Relaxed crystal structures

MgW2O6 (Pmn21), relaxed in r2SCAN+U+rVV10:
{"group": "Pmn2_1", "cell": {"a": 7.496, "b": 5.414, "c": 5.072}, "sites": [["Mg", "2a", 0, 0.1758, 0], ["W", "4b", 0.2467, 0.7407, 0.0182], ["O", "2a", 0, 0.2734, 0.3861], ["O", "2a", 0, 0.7955, 0.1318], ["O", "4b", 0.1818, 0.4432, 0.8602], ["O", "4b", 0.191, 0.9796, 0.7434]]}

CaLaFeWO6 (P1), relaxed in r2SCAN+U+rVV10:
{"group": "P1", "cell": {"a": 5.531, "b": 5.72, "c": 7.816, "alpha": 90.46, "beta": 90.4, "gamma": 91.73}, "sites": [["Ca", "1a", 0, 0, 0], ["Ca", "1a", 0.4905, 0.387, 0.4945], ["La", "1a", 0.4654, 0.4904, -0.0005], ["La", "1a", 0.95, 0.8967, 0.5003], ["Fe", "1a", 0.4736, 0.9433, 0.2469], ["Fe", "1a", 0.9731, 0.4451, 0.7484], ["W", "1a", 0.4722, 0.9471, 0.7496], ["W", "1a", 0.9782, 0.4414, 0.2505], ["O", "1a", 0.0761, 0.4683, 0.4834], ["O", "1a", 0.1728, 0.7364, 0.1959], ["O", "1a", 0.1772, 0.7461, 0.7976], ["O", "1a", 0.265, 0.2452, 0.2032], ["O", "1a", 0.2743, 0.2252, 0.803], ["O", "1a", 0.3818, 0.974, 0.5134], ["O", "1a", 0.5783, 0.9232, 0.9812], ["O", "1a", 0.6609, 0.6599, 0.6923], ["O", "1a", 0.6866, 0.6331, 0.2951], ["O", "1a", 0.7614, 0.1568, 0.6981], ["O", "1a", 0.774, 0.152, 0.2974], ["O", "1a", 0.8893, 0.4112, 0.0137]]}

RbYMnWO6 (P21), relaxed in r2SCAN+U+rVV10:
{"group": "P2_1", "cell": {"a": 5.353, "b": 5.525, "c": 9.367, "beta": 92.93}, "sites": [["Rb", "2a", 0.237, 0, 0.0127], ["Y", "2a", 0.2667, 0.0579, 0.5003], ["Mn", "2a", 0.2576, 0.5083, 0.7037], ["W", "2a", 0.22, 0.4978, 0.273], ["O", "2a", 0.0622, 0.1931, 0.2605], ["O", "2a", 0.0745, 0.173, 0.7371], ["O", "2a", 0.1361, 0.455, 0.4923], ["O", "2a", 0.2915, 0.5127, 0.0886], ["O", "2a", 0.4272, 0.7689, 0.3448], ["O", "2a", 0.4826, 0.7971, 0.6538]]}

NaSmCoWO6 (P21), relaxed in r2SCAN+U+rVV10:
{"group": "P2_1", "cell": {"a": 5.396, "b": 5.522, "c": 7.803, "beta": 90.26}, "sites": [["Na", "2a", 0.2449, 0, 0.0003], ["Sm", "2a", 0.2625, 0.0915, 0.5001], ["Co", "2a", 0.2507, 0.5401, 0.7529], ["W", "2a", 0.2424, 0.5365, 0.2323], ["O", "2a", 0.0454, 0.2209, 0.7802], ["O", "2a", 0.0715, 0.242, 0.214], ["O", "2a", 0.1571, 0.5106, 0.4934], ["O", "2a", 0.3324, 0.5674, 0.0098], ["O", "2a", 0.4453, 0.8105, 0.3088], ["O", "2a", 0.4717, 0.8363, 0.693]]}

Sr2NiWO6 (I4/m), relaxed in r2SCAN+U+rVV10:
{"group": "I4/m", "cell": {"a": 5.534, "c": 7.946}, "sites": [["Sr", "4d", 0, 0.5, 0.25], ["Ni", "2a", 0, 0, 0], ["W", "2b", 0, 0, 0.5], ["O", "4e", 0, 0, 0.2587], ["O", "8h", 0.2211, 0.296, 0]]}

SrTiO3 (Pm-3m), relaxed in r2SCAN+U+rVV10:
{"group": "Pm-3m", "cell": {"a": 3.901}, "sites": [["Sr", "1a", 0, 0, 0], ["Ti", "1b", 0.5, 0.5, 0.5], ["O", "3c", 0, 0.5, 0.5]]}
